Relaxed surfaces of NiHf2Gd4O12 (P-1)

Miller indices refer to the conventional cell with roughly a = 6.3 Å, b = 6.3 Å, c = 6.3 Å, alpha = 99.3°, beta = 99.3°, gamma = 99.3°. A slab's termination, or an adsorbate's site, needn't be the most stable one. Unless it was free, the lattice is the bulk crystal's, which may come from another functional.

A (02-1) slab with H2O added as an adsorbate (Gd12H2Hf6Ni3O37), relaxed in r2SCAN with the first 33 atoms held:
60
Lattice="6.3498 0 0 -3.1425 13.0678 0 0 0 23.2803" pbc="T T F"
O -0.783 5.482 6.529
O 2.4 7.62 6.509
O 1.913 3.838 6.802
O -1.172 9.494 6.758
Gd 0.098 7.53 7.096
O 2.744 11.17 7.318
O -1.302 12.776 7.341
Gd 3.358 5.581 7.382
Gd 0.336 11.12 7.388
Gd 2.848 1.889 7.498
Hf 3.329 9.081 7.553
Hf 0.152 4.131 7.719
O 4.535 0.25 7.849
Ni -3.072 12.985 7.762
O 4.53 3.562 8.019
O 0.553 1.761 8.137
O 4.428 7.423 8.25
O 1.167 9.072 8.361
O 0.78 5.897 8.586
O -2.959 12.849 9.537
O 0.16 11.11 9.558
O 2.898 2 9.689
O 3.319 9.393 9.658
O 2.981 5.358 9.789
O 0.542 3.754 9.854
Gd 4.198 0.06 10.132
Gd 4.466 3.732 10.32
Hf 1.01 1.617 10.397
Ni 1.154 5.545 10.39
Hf 1.299 9.474 10.383
Gd 4.193 7.358 10.46
Gd -1.889 11.031 10.648
O -0.672 5.733 10.991
O 1.766 7.334 10.925
O 5.34 1.704 11.118
O -0.59 9.088 11.092
O 2.121 11.305 11.241
O -0.996 13.052 11.22
O 1.527 5.192 12.194
O 1.135 2.014 12.434
O 4.235 3.675 12.528
O 1.755 9.314 12.636
O 4.126 7.527 12.762
O -2.243 10.834 12.925
Ni 2.226 11.144 13.01
Hf 2.152 6.961 13.06
Hf 5.34 2.036 13.21
Gd -0.557 9.196 13.284
Gd -1.052 5.519 13.4
O 0.464 11.351 13.44
Gd -1.101 13.034 13.445
O 2.697 12.966 13.466
Gd 2.209 3.563 13.684
O 3.507 1.618 14.033
O 0.392 7.252 13.98
O -0.09 3.486 14.279
O 3.089 5.61 14.253
H 3.223 12.87 15.006
O -2.326 12.867 15.624
H 0.633 0.377 16.368
